Relaxed crystal structures

SrCu4Al (Cmmm), relaxed in r2SCAN:
{"group": "Cmmm", "cell": {"a": 5.418, "b": 8.96, "c": 4.055}, "sites": [["Sr", "2a", 0, 0, 0], ["Cu", "4i", 0, 0.3364, 0], ["Cu", "4f", 0.25, 0.25, 0.5], ["Al", "2c", 0.5, 0, 0.5]]}

SrCu2Ge2 (I4/mmm), relaxed in r2SCAN:
{"group": "I4/mmm", "cell": {"a": 4.251, "c": 10.199}, "sites": [["Sr", "2a", 0, 0, 0], ["Cu", "4d", 0, 0.5, 0.25], ["Ge", "4e", 0, 0, 0.3729]]}

SrCu2Si2 (I4/mmm), relaxed in r2SCAN:
{"group": "I4/mmm", "cell": {"a": 4.177, "c": 9.884}, "sites": [["Sr", "2a", 0, 0, 0], ["Cu", "4d", 0, 0.5, 0.25], ["Si", "4e", 0, 0, 0.3755]]}

SrCu2Si2 (I4/mmm), relaxed in r2SCANh:
{"group": "I4/mmm", "cell": {"a": 4.181, "c": 9.871}, "sites": [["Sr", "2a", 0, 0, 0], ["Cu", "4d", 0, 0.5, 0.25], ["Si", "4e", 0, 0, 0.3763]]}

SrCu9Si4 (I4/mcm), relaxed in r2SCAN:
{"group": "I4/mcm", "cell": {"a": 8.087, "c": 11.533}, "sites": [["Sr", "4a", 0, 0, 0.25], ["Cu", "4d", 0, 0.5, 0], ["Cu", "16k", 0.0643, 0.2041, 0], ["Cu", "16l", 0.6229, 0.1229, 0.1824], ["Si", "16l", 0.1758, 0.6758, 0.1157]]}

SrCu9Al4 (I4/mcm), relaxed in r2SCAN:
{"group": "I4/mcm", "cell": {"a": 8.298, "c": 11.723}, "sites": [["Sr", "4a", 0, 0, 0.25], ["Cu", "4d", 0, 0.5, 0], ["Cu", "16k", 0.0605, 0.2054, 0], ["Cu", "16l", 0.614, 0.114, 0.1784], ["Al", "16l", 0.1812, 0.6812, 0.1194]]}

SrCu9Al4 (R3c), relaxed in r2SCAN:
{"group": "R3c", "cell": {"a": 8.317, "c": 20.305}, "sites": [["Sr", "6a", 0, 0, 0.25], ["Al", "6a", 0, 0, -0.0006], ["Al", "18b", 0.6721, 0.9579, 0.0231], ["Cu", "18b", 0.3161, 0.0401, 0.9805], ["Cu", "18b", 0.8399, 0.8045, 0.0984], ["Cu", "18b", 0.1657, 0.1973, 0.9041]]}

SrCu9Al4 (R-3m), relaxed in r2SCAN:
{"group": "R-3m", "cell": {"a": 4.125, "c": 41.925}, "sites": [["Sr", "3b", 0, 0, 0.5], ["Cu", "3a", 0, 0, 0], ["Cu", "6c", 0, 0, 0.2924], ["Cu", "6c", 0, 0, 0.0575], ["Cu", "6c", 0, 0, 0.4158], ["Cu", "6c", 0, 0, 0.1142], ["Al", "6c", 0, 0, 0.3553], ["Al", "6c", 0, 0, 0.231]]}
